Relaxed structures from a DFT study of the reaction SiCl2(g) + H* → SiHCl2* (insertion in a surface bond) at a surface Ge atom on H-covered Ge(001)-2×1

They can include metastable forms and reference structures, such as a clean host or a free molecule. Learned potentials proposed many of the starting structures, and made any amorphous part.

A slab (Cl2Ge112H48Si), relaxed in r2SCAN+rVV10 with the first 64 atoms held:
163
Lattice="16.001 0 0 0 16.001 0 0 0 25" pbc="T T F"
H 2 0.829 6
H 6 0.829 6
H 10.001 0.829 6
H 14.001 0.829 6
H 2 3.171 6
H 6 3.171 6
H 10.001 3.171 6
H 14.001 3.171 6
H 2 4.829 6
H 6 4.829 6
H 10.001 4.829 6
H 14.001 4.829 6
H 2 7.171 6
H 6 7.171 6
H 10.001 7.171 6
H 14.001 7.171 6
H 2 8.83 6
H 6 8.83 6
H 10.001 8.83 6
H 14.001 8.83 6
H 2 11.172 6
H 6 11.172 6
H 10.001 11.172 6
H 14.001 11.172 6
H 2 12.83 6
H 6 12.83 6
H 10.001 12.83 6
H 14.001 12.83 6
H 2 15.172 6
H 6 15.172 6
H 10.001 15.172 6
H 14.001 15.172 6
Ge 2 2 7
Ge 6 2 7
Ge 10.001 2 7
Ge 14.001 2 7
Ge 2 6 7
Ge 6 6 7
Ge 10.001 6 7
Ge 14.001 6 7
Ge 2 10.001 7
Ge 6 10.001 7
Ge 10.001 10.001 7
Ge 14.001 10.001 7
Ge 2 14.001 7
Ge 6 14.001 7
Ge 10.001 14.001 7
Ge 14.001 14.001 7
Ge 0 2 8.414
Ge 4 2 8.414
Ge 8.001 2 8.414
Ge 12.001 2 8.414
Ge 0 6 8.414
Ge 4 6 8.414
Ge 8.001 6 8.414
Ge 12.001 6 8.414
Ge 0 10.001 8.414
Ge 4 10.001 8.414
Ge 8.001 10.001 8.414
Ge 12.001 10.001 8.414
Ge 0 14.001 8.414
Ge 4 14.001 8.414
Ge 8.001 14.001 8.414
Ge 12.001 14.001 8.414
Ge 4.033 0 9.824
Ge 7.968 0 9.824
Ge 12.033 0 9.821
Ge 15.973 0 9.821
Ge 4.031 4 9.823
Ge 7.964 4.002 9.825
Ge 12.03 4 9.82
Ge 15.973 3.999 9.819
Ge 4.031 8 9.826
Ge 7.966 8.001 9.826
Ge 12.032 8 9.822
Ge 15.973 8.001 9.821
Ge 4.031 12.001 9.823
Ge 7.964 12 9.825
Ge 12.03 12.001 9.82
Ge 15.974 12.002 9.819
Ge 10.001 0 11.147
Ge 9.998 3.998 11.148
Ge 9.998 12.002 11.148
Ge 2.002 0 11.151
Ge 2.001 4.001 11.15
Ge 2.001 8.001 11.154
Ge 9.999 8 11.15
Ge 2.001 12 11.15
Ge 6.001 0 11.325
Ge 14.003 0 11.315
Ge 5.996 4.004 11.329
Ge 14.002 3.993 11.307
Ge 5.999 8 11.331
Ge 14.003 8 11.314
Ge 5.996 11.997 11.329
Ge 14.002 12.008 11.307
Ge 2.002 2.001 12.512
Ge 10.002 1.999 12.511
Ge 2.004 5.999 12.516
Ge 10 6 12.515
Ge 2.005 10.002 12.516
Ge 10 10.001 12.515
Ge 2.002 14 12.513
Ge 10.002 14.002 12.511
Ge 5.998 2.002 12.789
Ge 14.006 1.998 12.776
Ge 5.981 6.003 12.8
Ge 14.008 5.989 12.76
Ge 5.981 9.998 12.8
Ge 14.009 10.011 12.76
Ge 5.998 13.999 12.789
Ge 14.006 14.003 12.776
Ge 0.118 2 14.069
Ge 3.878 2.003 14.079
Ge 8.122 1.999 14.072
Ge 11.89 1.996 14.064
Ge 0.108 5.993 14.056
Ge 3.867 6.008 14.102
Ge 8.107 5.967 14.082
Ge 11.902 5.981 14.052
Ge 0.109 10.008 14.057
Ge 3.868 9.992 14.103
Ge 8.107 10.034 14.082
Ge 11.903 10.019 14.052
Ge 0.118 14.001 14.069
Ge 3.878 13.997 14.079
Ge 8.122 14.002 14.073
Ge 11.89 14.004 14.064
Ge 8.836 8.001 15.224
Ge 0.749 0 15.331
Ge 3.245 0 15.335
Ge 8.759 0 15.334
Ge 11.254 0 15.33
Ge 0.743 4.001 15.33
Ge 3.239 3.999 15.347
Ge 11.265 3.994 15.329
Ge 0.709 8 15.308
Ge 11.324 8 15.299
Ge 0.743 12 15.331
Ge 3.239 12.002 15.347
Ge 8.773 12.017 15.35
Ge 11.265 12.007 15.329
Ge 8.773 3.984 15.35
Ge 3.192 8 15.354
H 0.155 7.999 16.744
H 0.209 -0.001 16.771
H 3.777 0 16.778
H 8.226 0 16.776
H 11.794 0 16.77
H 0.194 4.002 16.767
H 3.763 3.989 16.791
H 8.249 3.977 16.792
H 11.81 4.002 16.768
H 3.637 8 16.816
H 8.407 8 16.822
H 11.791 8 16.764
H 0.194 11.998 16.768
H 3.763 12.013 16.791
H 8.25 12.022 16.792
H 11.81 12.001 16.768
Cl 6.097 6.352 17.173
Cl 6.097 9.648 17.168
Si 7.131 8.001 18.033

A slab (Cl2Ge112H48Si), relaxed in r2SCAN+rVV10 with the first 64 atoms held:
163
Lattice="16.001 0 0 0 16.001 0 0 0 25" pbc="T T F"
H 2 0.829 6
H 6 0.829 6
H 10.001 0.829 6
H 14.001 0.829 6
H 2 3.171 6
H 6 3.171 6
H 10.001 3.171 6
H 14.001 3.171 6
H 2 4.829 6
H 6 4.829 6
H 10.001 4.829 6
H 14.001 4.829 6
H 2 7.171 6
H 6 7.171 6
H 10.001 7.171 6
H 14.001 7.171 6
H 2 8.83 6
H 6 8.83 6
H 10.001 8.83 6
H 14.001 8.83 6
H 2 11.172 6
H 6 11.172 6
H 10.001 11.172 6
H 14.001 11.172 6
H 2 12.83 6
H 6 12.83 6
H 10.001 12.83 6
H 14.001 12.83 6
H 2 15.172 6
H 6 15.172 6
H 10.001 15.172 6
H 14.001 15.172 6
Ge 2 2 7
Ge 6 2 7
Ge 10.001 2 7
Ge 14.001 2 7
Ge 2 6 7
Ge 6 6 7
Ge 10.001 6 7
Ge 14.001 6 7
Ge 2 10.001 7
Ge 6 10.001 7
Ge 10.001 10.001 7
Ge 14.001 10.001 7
Ge 2 14.001 7
Ge 6 14.001 7
Ge 10.001 14.001 7
Ge 14.001 14.001 7
Ge 0 2 8.414
Ge 4 2 8.414
Ge 8.001 2 8.414
Ge 12.001 2 8.414
Ge 0 6 8.414
Ge 4 6 8.414
Ge 8.001 6 8.414
Ge 12.001 6 8.414
Ge 0 10.001 8.414
Ge 4 10.001 8.414
Ge 8.001 10.001 8.414
Ge 12.001 10.001 8.414
Ge 0 14.001 8.414
Ge 4 14.001 8.414
Ge 8.001 14.001 8.414
Ge 12.001 14.001 8.414
Ge 4.031 -0.001 9.821
Ge 7.969 0 9.822
Ge 15.971 0 9.822
Ge 4.03 4.001 9.823
Ge 7.967 4.002 9.825
Ge 12.031 4.002 9.824
Ge 15.971 4.001 9.824
Ge 4.03 7.999 9.824
Ge 7.968 7.999 9.825
Ge 12.032 7.998 9.825
Ge 15.97 8 9.824
Ge 4.028 12.002 9.82
Ge 7.967 12.001 9.821
Ge 12.035 12.002 9.819
Ge 15.971 12.002 9.821
Ge 12.036 15.999 9.82
Ge 1.999 12.002 11.149
Ge 10.002 12.006 11.141
Ge 10.004 15.998 11.142
Ge 2.001 0.002 11.15
Ge 2.001 4.003 11.153
Ge 9.999 4.003 11.154
Ge 2 7.998 11.153
Ge 9.999 7.992 11.154
Ge 5.998 0 11.318
Ge 14.003 0 11.319
Ge 5.997 4.001 11.324
Ge 14.001 3.999 11.32
Ge 6 7.994 11.324
Ge 14 7.997 11.323
Ge 5.995 12.005 11.315
Ge 14.003 12.004 11.317
Ge 2.002 2.002 12.514
Ge 10.009 1.995 12.503
Ge 2.005 6.001 12.522
Ge 9.994 5.999 12.536
Ge 1.998 10.002 12.511
Ge 10.013 10.003 12.499
Ge 2 14.002 12.512
Ge 10.001 14.001 12.51
Ge 5.998 1.998 12.78
Ge 14.003 1.999 12.782
Ge 5.988 5.997 12.798
Ge 14.001 5.996 12.787
Ge 5.981 10.003 12.77
Ge 14.006 10.004 12.775
Ge 5.997 14.002 12.782
Ge 14.003 14.002 12.782
Ge 8.124 1.994 14.048
Ge 8.108 10.036 14.035
Ge 0.119 2.002 14.072
Ge 3.882 2.004 14.076
Ge 11.886 2 14.07
Ge 0.117 5.999 14.074
Ge 3.878 6.003 14.097
Ge 8.098 5.958 14.106
Ge 11.887 5.985 14.086
Ge 0.117 10.003 14.07
Ge 3.874 10 14.077
Ge 11.892 10.01 14.065
Ge 0.119 14.003 14.072
Ge 3.88 14.002 14.073
Ge 8.118 14.004 14.069
Ge 11.883 14.003 14.069
Ge 8.793 8.018 15.228
Ge 0.752 0.001 15.333
Ge 3.248 0.002 15.334
Ge 8.752 0.004 15.325
Ge 11.247 0.001 15.33
Ge 0.751 3.999 15.337
Ge 3.247 3.998 15.348
Ge 0.744 8.003 15.331
Ge 3.237 8.007 15.348
Ge 11.286 8.007 15.332
Ge 0.75 12.002 15.333
Ge 3.246 12.003 15.334
Ge 8.758 12.006 15.331
Ge 11.252 12.003 15.332
Ge 8.757 3.956 15.356
Ge 11.248 3.986 15.351
H 0.215 0 16.774
H 3.783 -0.001 16.776
H 8.212 0.01 16.765
H 11.782 -0.001 16.772
H 8.205 3.873 16.778
H 0.207 3.996 16.776
H 3.775 3.988 16.791
H 11.796 3.977 16.787
H 0.2 8.007 16.77
H 3.75 8.03 16.794
H 11.761 8.027 16.792
H 8.217 8.181 16.764
H 0.213 12 16.774
H 3.782 12.002 16.776
H 8.21 11.981 16.767
H 11.783 11.998 16.775
Cl 6.246 6.157 17.311
Si 7.683 7.409 18.259
Cl 9.373 6.132 18.367

A slab (Cl2Ge112H48Si), relaxed in r2SCAN+rVV10 with the first 64 atoms held:
163
Lattice="16.001 0 0 0 16.001 0 0 0 25" pbc="T T F"
H 2 0.829 6
H 6 0.829 6
H 10.001 0.829 6
H 14.001 0.829 6
H 2 3.171 6
H 6 3.171 6
H 10.001 3.171 6
H 14.001 3.171 6
H 2 4.829 6
H 6 4.829 6
H 10.001 4.829 6
H 14.001 4.829 6
H 2 7.171 6
H 6 7.171 6
H 10.001 7.171 6
H 14.001 7.171 6
H 2 8.83 6
H 6 8.83 6
H 10.001 8.83 6
H 14.001 8.83 6
H 2 11.172 6
H 6 11.172 6
H 10.001 11.172 6
H 14.001 11.172 6
H 2 12.83 6
H 6 12.83 6
H 10.001 12.83 6
H 14.001 12.83 6
H 2 15.172 6
H 6 15.172 6
H 10.001 15.172 6
H 14.001 15.172 6
Ge 2 2 7
Ge 6 2 7
Ge 10.001 2 7
Ge 14.001 2 7
Ge 2 6 7
Ge 6 6 7
Ge 10.001 6 7
Ge 14.001 6 7
Ge 2 10.001 7
Ge 6 10.001 7
Ge 10.001 10.001 7
Ge 14.001 10.001 7
Ge 2 14.001 7
Ge 6 14.001 7
Ge 10.001 14.001 7
Ge 14.001 14.001 7
Ge 0 2 8.414
Ge 4 2 8.414
Ge 8.001 2 8.414
Ge 12.001 2 8.414
Ge 0 6 8.414
Ge 4 6 8.414
Ge 8.001 6 8.414
Ge 12.001 6 8.414
Ge 0 10.001 8.414
Ge 4 10.001 8.414
Ge 8.001 10.001 8.414
Ge 12.001 10.001 8.414
Ge 0 14.001 8.414
Ge 4 14.001 8.414
Ge 8.001 14.001 8.414
Ge 12.001 14.001 8.414
Ge 4.031 0 9.822
Ge 7.97 0 9.823
Ge 12.033 0 9.822
Ge 15.969 0 9.823
Ge 4.03 4 9.822
Ge 7.968 4 9.822
Ge 12.034 4 9.822
Ge 15.97 4 9.822
Ge 4.03 8 9.823
Ge 7.97 8.001 9.824
Ge 12.032 8 9.825
Ge 15.969 8.001 9.823
Ge 4.03 12.001 9.822
Ge 7.968 12.001 9.822
Ge 12.034 12 9.822
Ge 15.97 12.001 9.822
Ge 2 0 11.149
Ge 10.002 0 11.149
Ge 1.999 4 11.15
Ge 10.001 3.996 11.146
Ge 2 12.001 11.15
Ge 10.001 12.004 11.146
Ge 1.999 8 11.151
Ge 10 8 11.154
Ge 6 0 11.32
Ge 14 0 11.322
Ge 5.998 3.996 11.318
Ge 14.003 3.997 11.319
Ge 6.001 8.001 11.32
Ge 14 8 11.324
Ge 5.998 12.004 11.318
Ge 14.003 12.003 11.32
Ge 2 2 12.513
Ge 10.003 1.999 12.512
Ge 1.999 6 12.513
Ge 10.007 5.995 12.513
Ge 1.999 10.001 12.513
Ge 10.007 10.006 12.514
Ge 2 14.001 12.513
Ge 10.003 14.002 12.512
Ge 6 1.999 12.783
Ge 14 2 12.785
Ge 5.991 5.998 12.779
Ge 14.003 5.996 12.782
Ge 5.991 10.003 12.779
Ge 14.004 10.005 12.782
Ge 6 14.002 12.783
Ge 14 14.001 12.785
Ge 0.118 2 14.073
Ge 3.882 1.999 14.072
Ge 8.12 2 14.069
Ge 11.882 2.003 14.076
Ge 0.119 5.999 14.074
Ge 3.878 5.999 14.075
Ge 8.11 5.966 14.066
Ge 11.888 5.989 14.075
Ge 0.119 10.002 14.074
Ge 3.879 10.001 14.075
Ge 8.11 10.035 14.066
Ge 11.888 10.012 14.075
Ge 0.118 14.001 14.073
Ge 3.882 14.001 14.072
Ge 8.12 14.001 14.069
Ge 11.881 13.998 14.076
Ge 8.8 8.001 15.238
Ge 0.752 0 15.334
Ge 3.248 0 15.334
Ge 8.752 0 15.33
Ge 11.247 0 15.333
Ge 0.752 3.999 15.335
Ge 3.247 3.998 15.335
Ge 0.751 8 15.335
Ge 3.247 8 15.336
Ge 11.299 8 15.332
Ge 0.752 12.002 15.335
Ge 3.248 12.002 15.336
Ge 8.755 3.985 15.351
Ge 11.249 3.998 15.351
Ge 8.755 12.016 15.351
Ge 11.249 12.003 15.351
H 8.147 8.001 16.747
H 0.216 -0.001 16.775
H 3.784 0 16.775
H 8.213 0 16.771
H 11.781 0 16.775
H 0.216 3.999 16.776
H 3.785 4.001 16.776
H 8.192 3.978 16.779
H 11.791 3.994 16.788
H 0.215 8 16.776
H 3.785 8 16.776
H 11.819 8 16.77
H 0.215 12.001 16.776
H 3.785 12.002 16.777
H 8.192 12.022 16.779
H 11.791 12.009 16.789
Cl 9.79 9.644 18.447
Cl 9.785 6.361 18.452
Si 8.445 8.004 18.498
